Relaxed structures from a DFT study of interstitial O near the interface of amorphous Al2O3 on amorphous InGaZnO4

They can include metastable forms and reference structures, such as a clean host or a free molecule. Learned potentials proposed many of the starting structures, and made any amorphous part.

A periodic cell (Al52Ga20In20O159Zn20, charge -1, net moment 1 μB), relaxed in HSE06:
271
Lattice="11 0 0 0 11 0 0 0 25.6374" pbc="T T T"
O 7.571 9.459 0.163
O 0.256 9.906 0.215
Ga 8.277 3.737 0.297
In 2.554 3.923 0.477
O 5.635 7.149 0.595
Zn 6.871 0.175 0.701
Zn 3.545 0.529 0.679
Ga 5.643 5.265 1.038
O 5.807 3.199 1.142
O 8.937 5.321 1.068
In 10.917 6.124 1.123
In 3.524 7.488 1.088
O 1.355 7.695 1.103
In 9.375 9.077 1.062
O 3.795 5.368 1.273
O 3.073 2.204 1.645
O 9.09 2.684 1.589
Zn 10.986 2.89 1.628
O 3.296 9.785 1.555
O 0.438 0.968 1.726
Zn 1.428 9.622 1.821
O 0.9 4.491 2.176
O 5.637 0.276 2.292
O 8.848 10.665 2.366
Ga 5.715 2.093 2.543
O 9.702 7.506 2.481
O 6.346 5.498 2.803
Zn 8.452 5.766 2.946
O 6.881 8.933 2.935
Ga 10.396 0.296 3.07
O 4.195 7.704 3.097
Ga 2.812 2.001 3.441
In 4.223 9.862 3.434
Zn 8.786 2.781 3.494
O 0.407 9.715 3.5
O 7.123 1.919 3.71
O 1.12 6.729 3.742
O 4.569 2.654 3.899
Ga 10.765 7.949 3.928
Zn 4.983 4.692 4.008
Ga 1.35 4.882 3.963
In 6.086 7.35 4.031
In 7.301 10.771 4.044
O 2.853 0.325 4.132
O 1.607 3.007 4.339
O 9.291 4.451 4.255
O 10.112 1.439 4.48
Zn 2.912 7.109 4.465
O 3.197 5.157 4.606
O 7.919 6.815 4.872
O 5.711 9.473 4.851
Zn 1.6 10.133 5.089
O 2.963 8.816 5.29
O 8.679 10.048 5.444
Ga 5.702 2.382 5.489
O 6.198 4.162 5.473
Zn 0.091 2.965 5.642
O 10.54 8.085 5.703
O 0.808 4.9 5.883
In 8.2 4.967 5.915
O 5.184 6.766 5.933
O 6.731 0.984 5.97
In 9.709 0.518 6.431
In 2.755 4.063 6.406
In 8.542 8.185 6.415
O 4.154 2.369 6.597
In 4.572 8.589 6.632
Zn 0.16 6.516 6.727
O 0.741 10.719 6.741
Zn 2.743 0.99 7.113
O 9.744 2.576 7.051
O 1.486 2.539 7.181
Zn 5.618 5.407 7.315
O 9.244 6.332 7.334
O 4.258 10.582 7.264
O 6.885 8.813 7.633
O 1.435 7.605 7.705
In 6.422 10.928 7.679
O 7.386 4.4 7.758
Ga 0.781 9.293 7.944
O 3.996 4.532 8.013
O 8.467 0.413 8.163
In 8.098 2.56 8.488
Ga 4.428 2.741 8.56
O 6.095 1.907 8.705
In 0.229 3.026 8.806
O 4.24 8.343 8.774
O 10.109 9.142 8.771
Zn 8.445 5.544 8.991
O 3.344 1.211 9.12
Ga 3.888 10.21 9.09
O 5.963 6.127 9.237
O 2.021 9.813 9.297
Zn 2.368 7.49 9.357
O 9.403 3.817 9.618
In 6.277 8.166 9.588
O 10.984 1.165 9.691
O 5.698 10.352 9.771
O 1.656 3.944 9.984
In 9.419 10.911 9.996
Zn 1.714 0.522 10.159
O 8.297 7.105 10.223
Ga 9.99 7.923 10.204
Ga 4.731 5.318 10.329
O 4.517 3.469 10.371
O 0.475 6.946 10.468
Zn 6.151 1.209 10.572
O 8.1 1.461 10.602
O 3.283 6.496 10.689
Ga 2.848 3.069 11.155
O 9.736 9.382 11.386
In 1.178 5.37 11.597
O 2.193 1.467 11.743
In 9.186 2.844 11.685
O 3.369 9.37 11.883
O 5.453 5.943 12.006
Zn 7.536 6.275 11.961
Ga 4.22 7.539 11.979
O 5.881 8.5 11.968
O 10.933 3.716 12.189
O 5.269 1.211 12.253
O 8.129 4.516 12.405
Zn 4.976 10.333 12.432
O 2.829 4.329 12.47
O 10.145 1.158 12.853
Ga 0.973 1.308 13.1
O 8.284 7.731 13.246
Ga 9.781 8.914 13.159
Zn 4.349 4.926 13.415
Ga 2.265 9.103 13.35
O 3.271 7.332 13.516
O 0.538 8.263 13.483
Ga 5.931 2.045 13.71
O 0.588 5.589 13.696
O 7.777 2.194 13.833
Ga 6.671 8.428 13.768
Al 10.996 3.982 13.938
O 1.531 10.765 13.934
O 5.861 3.851 14.01
Al 7.757 4.056 14.066
O 6.241 10.178 14.09
O 1.026 2.626 14.36
O 9.481 9.919 14.643
Al 0.64 6.96 14.699
In 9.293 1.048 14.81
O 9.469 3.854 14.856
O 7.465 5.563 15.053
O 3.092 9.214 15.117
O 5.731 7.594 15.226
Al 3.648 7.495 15.331
O 5.307 1.442 15.386
O 4.13 5.685 15.36
O 10.198 7.222 15.658
Al 1.94 10.432 15.672
Al 6.178 10.923 15.685
Al 5.828 5.662 15.83
O 1.983 6.755 15.771
O 3.069 3.397 15.875
Al 1.39 2.529 16.125
Al 2.482 5.046 16.136
Al 8.628 6.475 16.078
Al 9.823 8.96 16.113
O 7.814 0.297 16.238
O 2.231 0.998 16.322
O 10.523 1.872 16.43
Al 4.588 2.741 16.436
O 0.697 4.261 16.383
O 8.175 8.227 16.382
O 0.468 9.654 16.391
Al 9.834 3.567 16.684
O 5.745 4.076 16.782
O 5.522 9.742 16.8
Al 6.492 8.198 16.933
O 8.069 2.785 17.239
O 8.911 5.121 17.211
O 3.964 7.666 17.302
O 6.64 6.371 17.365
Al 7.278 4.293 17.628
O 2.722 10.157 17.702
Al 7.893 1.136 17.787
O 4.287 1.909 17.944
O 2.585 5.219 17.9
Al 4.188 9.309 17.858
O 1.524 2.532 18.111
Al 0.983 9.569 18.099
Al 2.624 1.037 18.165
Al 2.744 6.885 18.353
O 10.278 3.476 18.53
Al 1.112 4.314 18.505
O 10.169 9.072 18.542
O 1.368 7.935 18.572
O 6.479 0.517 18.653
Al 10.882 1.781 18.706
O 6.715 8.475 18.714
O 9.322 0.793 18.757
O 0.081 5.741 18.844
O 0.849 0.178 18.859
Al 7.184 6.764 19.146
Al 9.441 5.03 19.216
O 7.444 4.723 19.333
O 8.92 6.817 19.336
Al 10.677 7.415 19.266
Al 5.108 1.483 19.483
O 4.541 9.334 19.638
Al 9.477 10.28 19.654
Al 6.369 9.945 19.797
O 3.332 0.857 19.897
O 3.454 6.753 19.967
O 1.822 4.26 20.302
O 5.936 6.371 20.351
O 0.425 1.885 20.486
O 5.977 2.781 20.451
O 7.987 10.149 20.499
Al 0.959 0.172 20.741
Al 6.133 4.604 20.784
Al 4.84 7.748 20.762
O 2.045 9.732 20.843
O 5.564 0.332 20.882
O 9.754 4.697 20.944
Al 2.921 5.455 21.026
O 0.098 7.449 20.989
Al 3.737 10.434 20.958
O 10.427 10.346 21.091
Al 1.286 3.019 21.443
O 6.197 8.768 21.45
O 4.346 4.541 21.603
Al 6.586 1.645 21.817
Al 0.048 5.765 21.808
Al 1.649 8.152 21.77
O 3.607 8.27 22.01
O 1.823 6.273 22.143
Al 7.582 9.607 22.131
O 8.246 2.329 22.246
O 7.167 4.839 22.293
Al 8.851 4.189 22.388
O 0.994 0.421 22.546
O 2.665 2.445 22.474
O 0.438 3.982 22.625
O 3.853 10.932 22.752
Al 4.12 3.35 22.896
Al 10.591 10.219 22.882
O 6.975 0.09 22.996
O 9.041 9.06 22.983
O 5.588 2.384 23.11
O 9.769 5.933 23.078
Al 2.455 0.851 23.302
O 0.742 8.826 23.266
O 5.009 6.43 23.53
Al 4.125 7.894 23.636
Al 6.553 5.746 23.696
Al 5.337 10.813 23.724
Al 9.255 7.45 23.76
Al 8.687 1.715 23.867
O 9.982 0.525 24.169
O 9.302 3.535 24.183
O 7.555 7.146 24.182
O 5.344 9.109 24.235
Al 0.085 3.916 24.313
O 4.033 3.454 24.659
O 2.806 8.021 24.758
O 2.143 0.544 24.961
Al 5.7 2.624 25
Al 1.02 8.382 25.006
O 6.662 4.591 25.076
O 5.188 0.793 25.204
O 7.487 1.956 25.166
O 0.976 5.119 25.204
O 10.238 7.662 25.218
Al 6.532 8.2 25.196
O 0.567 2.562 25.323
Al 0.436 0.734 25.497

A periodic cell (Al52Ga20In20O159Zn20, charge -2), relaxed in HSE06:
271
Lattice="11 0 0 0 11 0 0 0 25.6374" pbc="T T T"
O 7.612 9.494 0.165
O 0.308 9.928 0.249
Ga 8.289 3.758 0.293
In 2.588 3.964 0.457
Zn 6.921 0.26 0.571
O 5.691 7.197 0.603
Zn 3.619 0.518 0.715
Ga 5.674 5.31 1.022
O 8.975 5.343 1.024
In 9.423 9.088 1.038
O 5.856 3.267 1.107
In 10.95 6.149 1.146
In 3.591 7.557 1.136
O 1.387 7.721 1.135
O 3.83 5.411 1.231
O 3.062 2.235 1.587
O 9.085 2.711 1.608
Zn 10.993 2.934 1.627
O 0.417 1.007 1.72
O 3.392 9.809 1.671
Zn 1.516 9.647 1.877
O 5.76 0.397 2.128
O 0.905 4.533 2.193
O 8.859 10.598 2.416
Ga 5.76 2.167 2.518
O 9.643 7.527 2.494
O 6.373 5.537 2.794
Zn 8.421 5.775 2.887
Ga 10.409 0.313 3.059
O 4.165 7.613 3.139
Ga 2.822 2.053 3.39
Zn 8.834 2.842 3.54
O 0.38 9.716 3.487
O 6.259 9.136 3.554
In 4.352 9.988 3.627
O 7.13 2.042 3.757
O 4.555 2.716 3.817
O 1.025 6.736 3.809
In 7.305 10.85 3.894
O 2.762 0.368 4.03
Zn 4.945 4.668 3.968
Ga 1.322 4.887 4.012
Ga 10.69 7.981 3.95
O 9.273 4.563 4.226
In 5.982 7.252 4.184
O 1.565 3.01 4.283
Zn 2.827 7.157 4.389
O 10.076 1.428 4.467
O 3.176 5.183 4.614
O 7.835 6.891 5.022
O 5.59 0.285 5.122
Zn 1.56 10.252 5.066
O 2.992 8.939 5.169
Ga 5.848 2.293 5.417
O 6.142 4.242 5.444
O 8.325 10.135 5.628
Zn 0.244 2.876 5.711
O 10.484 8.153 5.729
O 0.876 4.902 5.947
In 8.169 4.988 5.907
O 5.024 6.924 6.094
In 9.574 0.599 6.428
O 7.346 1.747 6.404
In 2.849 4.066 6.427
O 4.291 2.396 6.61
In 8.544 8.202 6.584
Zn 0.219 6.562 6.705
O 0.606 10.719 6.674
In 3.84 8.347 6.975
Zn 2.95 0.998 7.105
O 9.907 2.617 7.087
In 6.489 10.893 7.11
O 1.633 2.482 7.178
Zn 5.622 5.461 7.328
O 9.35 6.312 7.366
O 4.238 10.449 7.353
O 1.673 7.741 7.583
O 7.362 4.501 7.763
O 6.936 8.896 7.767
Ga 0.745 9.353 7.901
O 4.025 4.549 8.067
O 8.468 0.358 8.213
In 7.986 2.529 8.298
Ga 4.496 2.735 8.584
O 10.1 9.027 8.691
O 6.064 1.797 8.771
In 0.227 2.958 8.787
Zn 8.52 5.485 9.002
O 4.138 8.365 9.032
O 3.352 1.201 9.169
Ga 3.939 10.292 9.219
O 5.885 6.208 9.255
O 1.961 9.813 9.297
O 9.318 3.701 9.574
Zn 2.221 7.694 9.595
In 6.241 8.228 9.63
O 10.961 1.127 9.716
O 1.65 3.875 9.973
In 9.37 10.888 10
O 5.574 10.289 10.141
Zn 1.681 0.508 10.174
O 8.308 7.029 10.235
Ga 9.961 7.877 10.168
Ga 4.654 5.327 10.279
O 4.515 3.472 10.379
O 0.486 6.935 10.411
Zn 6.182 1.18 10.601
O 8.093 1.331 10.776
O 3.176 6.443 10.751
Ga 2.869 3.006 11.145
O 9.758 9.334 11.349
In 9.169 2.833 11.628
In 1.234 5.339 11.562
O 2.193 1.422 11.759
Zn 7.479 6.236 11.949
O 3.342 9.303 11.877
O 5.399 5.878 11.992
Ga 4.198 7.475 12.016
O 10.9 3.743 12.141
O 5.876 8.392 12.051
Zn 5.036 10.291 12.243
O 5.236 1.216 12.285
O 8.107 4.488 12.416
O 2.819 4.239 12.489
O 10.171 1.183 12.892
Ga 0.992 1.3 13.131
Ga 9.784 8.873 13.126
O 8.295 7.698 13.255
Zn 4.351 4.846 13.403
Ga 2.286 9.106 13.372
O 0.554 8.255 13.47
O 3.251 7.315 13.558
Ga 5.934 2.011 13.728
O 0.631 5.569 13.671
Ga 6.686 8.419 13.791
O 7.774 2.184 13.909
Al 10.985 3.977 13.882
O 1.541 10.757 13.968
O 5.858 3.823 14.054
Al 7.758 4.032 14.08
O 6.294 10.172 14.093
O 1.033 2.651 14.364
O 9.495 9.9 14.603
Al 0.68 6.941 14.669
In 9.305 1.031 14.811
O 9.494 3.887 14.861
O 7.467 5.542 15.071
O 3.095 9.202 15.151
O 5.747 7.58 15.256
O 5.328 1.423 15.423
O 4.135 5.674 15.375
Al 3.653 7.482 15.352
O 10.224 7.204 15.614
Al 1.946 10.423 15.7
Al 6.213 10.906 15.682
Al 5.831 5.655 15.844
O 1.984 6.742 15.795
O 3.081 3.385 15.893
Al 8.665 6.454 16.046
Al 9.84 8.939 16.049
Al 1.395 2.533 16.13
Al 2.506 5.04 16.152
O 7.85 0.271 16.26
O 2.223 0.996 16.339
O 10.536 1.879 16.436
Al 4.609 2.733 16.444
O 0.721 4.262 16.444
O 8.209 8.201 16.387
O 0.456 9.65 16.415
Al 9.852 3.573 16.686
O 5.751 4.074 16.811
O 5.548 9.735 16.81
Al 6.519 8.188 16.939
O 8.084 2.792 17.241
O 8.933 5.131 17.22
O 3.975 7.667 17.314
O 6.645 6.364 17.39
Al 7.296 4.306 17.631
O 2.727 10.155 17.715
Al 7.916 1.142 17.789
O 2.615 5.22 17.919
Al 4.201 9.313 17.853
O 4.293 1.905 17.955
O 1.537 2.532 18.136
Al 0.978 9.569 18.124
Al 2.63 1.04 18.175
Al 2.757 6.889 18.361
O 10.286 3.482 18.543
Al 1.123 4.322 18.488
O 1.383 7.936 18.587
O 10.201 9.078 18.617
O 6.499 0.525 18.659
Al 10.898 1.793 18.723
O 6.749 8.484 18.72
O 9.338 0.809 18.778
O 0.861 0.186 18.879
O 0.101 5.749 18.861
Al 9.462 5.035 19.226
Al 7.208 6.772 19.15
O 7.47 4.724 19.342
Al 10.694 7.421 19.294
O 8.94 6.818 19.364
Al 5.123 1.485 19.485
O 4.564 9.341 19.639
Al 9.502 10.303 19.681
Al 6.393 9.955 19.795
O 3.342 0.857 19.91
O 3.473 6.773 19.977
O 1.839 4.276 20.309
O 5.997 2.79 20.44
O 5.957 6.383 20.352
O 0.443 1.897 20.507
O 8.005 10.164 20.51
Al 0.981 0.187 20.759
Al 6.157 4.614 20.772
Al 4.863 7.758 20.769
O 5.586 0.342 20.887
O 2.053 9.734 20.851
O 9.786 4.703 20.956
Al 2.942 5.469 21.023
O 0.12 7.454 21.016
Al 3.747 10.431 20.958
O 10.441 10.38 21.124
Al 1.315 3.034 21.448
O 6.222 8.777 21.458
O 4.371 4.56 21.588
Al 6.614 1.659 21.803
Al 0.083 5.766 21.82
Al 1.671 8.161 21.785
O 3.631 8.294 22.02
Al 7.608 9.617 22.137
O 8.276 2.343 22.231
O 1.858 6.287 22.157
O 7.194 4.861 22.28
Al 8.869 4.2 22.386
O 2.695 2.454 22.475
O 1.028 0.432 22.568
O 0.483 4.003 22.635
O 3.866 10.94 22.741
Al 4.147 3.37 22.875
Al 10.623 10.235 22.903
O 7.003 0.108 22.992
O 9.072 9.076 22.992
O 5.624 2.422 23.084
O 9.803 5.942 23.093
Al 2.488 0.868 23.322
O 0.774 8.839 23.289
O 5.041 6.465 23.523
Al 4.154 7.925 23.649
Al 6.586 5.782 23.677
Al 5.355 10.837 23.695
Al 9.296 7.465 23.762
Al 8.729 1.737 23.851
O 10.007 0.535 24.183
O 9.328 3.545 24.169
O 7.589 7.18 24.17
O 5.38 9.142 24.232
Al 0.105 3.944 24.318
O 4.065 3.503 24.631
O 2.854 8.068 24.794
O 2.187 0.555 24.985
Al 5.716 2.67 24.971
O 6.704 4.628 25.044
Al 1.068 8.41 25.036
O 5.184 0.847 25.138
O 7.514 1.98 25.137
O 0.997 5.145 25.21
O 10.278 7.683 25.224
Al 6.574 8.239 25.188
O 0.58 2.584 25.32
Al 0.479 0.758 25.511

A periodic cell (Al52Ga20In20O159Zn20, charge -2), relaxed in HSE06:
271
Lattice="11 0 0 0 11 0 0 0 25.6374" pbc="T T T"
O 7.564 9.455 0.168
O 0.256 9.89 0.179
Ga 8.29 3.719 0.331
In 2.539 3.916 0.486
O 5.643 7.179 0.589
Zn 6.954 0.223 0.712
Zn 3.564 0.524 0.69
Ga 5.664 5.284 1.025
O 8.942 5.33 1.021
In 9.389 9.057 1.004
O 5.828 3.202 1.146
In 10.923 6.107 1.138
In 3.536 7.474 1.1
O 1.362 7.699 1.106
O 3.815 5.359 1.236
O 2.998 2.16 1.631
O 0.347 0.924 1.684
O 9.08 2.695 1.657
Zn 10.99 2.87 1.679
O 3.284 9.858 1.694
Zn 1.411 9.636 1.803
O 0.929 4.492 2.139
O 5.767 0.295 2.303
O 8.725 10.569 2.374
O 9.636 7.526 2.462
Ga 5.746 2.114 2.575
O 6.36 5.559 2.777
Zn 8.404 5.781 2.909
Ga 10.284 0.273 3.022
O 4.194 7.637 3.086
Ga 2.845 2.048 3.445
O 0.349 9.718 3.447
Zn 8.87 2.869 3.629
In 4.187 9.848 3.576
O 1.026 6.685 3.708
O 7.131 2.073 3.776
O 4.545 2.712 3.828
Zn 4.954 4.627 3.902
Ga 10.707 7.946 3.907
Ga 1.295 4.846 3.992
In 7.263 10.866 4.067
O 1.473 2.966 4.185
O 9.363 4.63 4.186
O 6.017 9.245 4.212
Zn 2.829 7.091 4.327
In 5.952 7.21 4.295
O 2.917 0.46 4.416
O 10.1 1.436 4.394
O 3.182 5.147 4.536
O 7.852 6.873 4.993
O 2.875 8.872 5.105
Zn 1.44 10.178 5.078
O 6.14 4.441 5.432
O 8.63 10.101 5.452
Ga 6.194 2.506 5.58
O 6.103 0.617 5.699
O 10.587 8.11 5.683
Zn 0.478 2.842 5.811
In 8.241 4.902 5.926
O 0.998 4.918 5.965
O 4.899 6.905 6.136
O 7.975 2.598 6.188
In 9.595 0.697 6.344
Zn 3.289 1.056 6.44
In 3.01 4.202 6.461
In 8.617 8.214 6.485
O 4.514 2.58 6.622
Zn 0.29 6.565 6.707
O 0.555 10.73 6.667
In 3.763 8.386 6.96
O 1.958 2.472 7.126
O 10.248 2.536 7.215
O 9.438 6.332 7.328
O 4.121 10.481 7.266
Zn 5.688 5.557 7.396
O 1.682 7.808 7.62
In 6.456 10.885 7.583
O 7.076 8.855 7.757
O 7.399 4.657 7.858
Ga 0.762 9.437 7.932
O 8.473 0.488 8.119
O 4.083 4.624 8.178
In 8.153 2.686 8.293
Ga 4.527 2.749 8.591
O 6.197 1.906 8.668
In 0.47 2.91 8.822
O 10.13 9.112 8.753
Zn 8.675 5.567 8.999
O 4.152 8.472 9.032
Ga 3.905 10.393 9.14
O 5.897 6.303 9.296
O 1.963 9.869 9.333
O 3.507 1.262 9.38
O 9.48 3.766 9.566
Zn 2.255 7.757 9.618
In 6.283 8.279 9.616
O 5.768 10.412 9.723
O 0.027 1.167 9.86
In 9.417 10.922 9.926
O 1.817 3.863 10.004
Ga 10.024 7.928 10.217
Zn 1.753 0.513 10.287
Ga 4.682 5.354 10.259
O 8.392 7.052 10.264
O 4.67 3.495 10.413
O 0.544 6.966 10.441
Zn 6.23 1.242 10.544
O 8.15 1.367 10.723
O 3.221 6.487 10.755
Ga 3.033 2.964 11.174
O 9.788 9.398 11.368
In 9.271 2.85 11.572
In 1.327 5.337 11.563
O 2.279 1.436 11.855
Zn 7.542 6.222 11.919
O 3.365 9.389 11.899
O 5.463 5.977 12
Ga 4.246 7.542 11.987
O 5.883 8.551 11.974
O 10.985 3.758 12.136
O 5.311 1.237 12.247
O 8.175 4.477 12.401
Zn 4.99 10.369 12.418
O 2.915 4.246 12.482
O 10.195 1.233 12.921
Ga 9.796 8.909 13.128
Ga 1.017 1.326 13.161
O 8.299 7.729 13.233
Zn 4.415 4.921 13.382
Ga 2.29 9.122 13.38
O 3.298 7.36 13.535
O 0.563 8.267 13.477
Ga 5.962 2.049 13.721
O 0.688 5.575 13.677
Ga 6.691 8.439 13.748
O 7.788 2.194 13.944
Al 0.02 3.991 13.877
O 5.899 3.86 14.025
O 1.533 10.763 13.989
Al 7.806 4.04 14.066
O 6.262 10.185 14.1
O 1.063 2.677 14.388
O 9.498 9.914 14.616
Al 0.69 6.95 14.672
In 9.32 1.046 14.825
O 9.53 3.9 14.859
O 7.498 5.551 15.058
O 5.767 7.597 15.228
O 3.114 9.219 15.153
Al 3.678 7.497 15.34
O 5.322 1.439 15.4
O 4.156 5.689 15.365
O 10.233 7.206 15.617
Al 1.956 10.428 15.715
Al 6.207 10.926 15.69
Al 5.856 5.65 15.82
O 2.008 6.759 15.784
O 3.094 3.399 15.908
Al 1.414 2.545 16.147
Al 2.523 5.055 16.148
Al 8.673 6.46 16.057
Al 9.849 8.943 16.056
O 7.845 0.275 16.261
O 2.241 1.004 16.346
O 10.552 1.882 16.45
Al 4.613 2.736 16.449
O 8.221 8.207 16.395
O 0.467 9.648 16.42
O 0.733 4.272 16.465
Al 9.871 3.58 16.686
O 5.766 4.072 16.791
O 5.552 9.742 16.809
Al 6.526 8.193 16.928
O 8.095 2.786 17.242
O 8.938 5.127 17.221
O 3.99 7.668 17.314
O 6.654 6.366 17.371
Al 7.303 4.296 17.625
O 2.732 10.153 17.715
Al 7.918 1.139 17.794
O 2.625 5.226 17.918
Al 4.209 9.313 17.855
O 4.306 1.903 17.958
O 1.548 2.531 18.144
Al 0.985 9.563 18.128
Al 2.638 1.038 18.182
Al 2.77 6.891 18.363
O 10.291 3.477 18.544
Al 1.13 4.325 18.484
O 1.39 7.931 18.591
O 10.202 9.07 18.61
O 6.503 0.521 18.666
Al 10.901 1.788 18.715
O 6.745 8.476 18.716
O 9.341 0.798 18.775
O 0.866 0.181 18.877
O 0.1 5.744 18.861
Al 7.203 6.761 19.143
Al 9.462 5.025 19.224
O 7.459 4.716 19.336
Al 10.691 7.413 19.289
O 8.935 6.809 19.359
Al 5.126 1.478 19.493
O 4.563 9.335 19.64
Al 9.495 10.29 19.677
Al 6.391 9.945 19.797
O 3.351 0.851 19.912
O 3.474 6.76 19.983
O 1.836 4.269 20.311
O 5.954 6.369 20.352
O 0.438 1.886 20.505
O 5.988 2.779 20.46
O 8.001 10.156 20.514
Al 0.973 0.176 20.756
Al 6.152 4.602 20.78
Al 4.862 7.749 20.765
O 2.055 9.731 20.849
O 5.584 0.328 20.893
O 9.774 4.684 20.951
Al 2.942 5.455 21.033
O 0.113 7.439 21.01
Al 3.752 10.426 20.968
O 10.437 10.358 21.116
Al 1.305 3.025 21.446
O 6.219 8.763 21.456
O 4.364 4.54 21.613
Al 6.599 1.644 21.821
Al 0.074 5.75 21.814
Al 1.665 8.148 21.77
O 3.626 8.286 22.013
Al 7.596 9.61 22.141
O 8.256 2.331 22.244
O 1.85 6.276 22.156
O 7.18 4.839 22.292
Al 8.865 4.191 22.393
O 2.68 2.441 22.476
O 1.013 0.415 22.565
O 0.464 3.986 22.634
O 3.87 10.938 22.76
Al 4.134 3.345 22.903
Al 10.61 10.214 22.896
O 6.995 0.094 23.008
O 9.056 9.056 22.994
O 5.602 2.378 23.121
O 9.777 5.919 23.074
Al 2.473 0.853 23.315
O 0.763 8.816 23.266
O 5.023 6.446 23.531
Al 4.139 7.91 23.639
Al 6.561 5.743 23.693
Al 5.354 10.833 23.734
Al 9.267 7.435 23.75
Al 8.701 1.723 23.863
O 9.988 0.526 24.169
O 9.313 3.526 24.18
O 7.565 7.145 24.171
O 5.357 9.124 24.222
Al 0.092 3.922 24.321
O 4.033 3.443 24.665
O 2.834 8.049 24.781
O 2.153 0.528 24.971
Al 5.703 2.63 25.017
Al 1.035 8.365 25.001
O 6.664 4.59 25.068
O 5.197 0.799 25.217
O 7.51 1.952 25.177
O 0.984 5.139 25.187
O 10.257 7.64 25.203
Al 6.538 8.206 25.172
O 0.577 2.568 25.328
Al 0.437 0.738 25.483
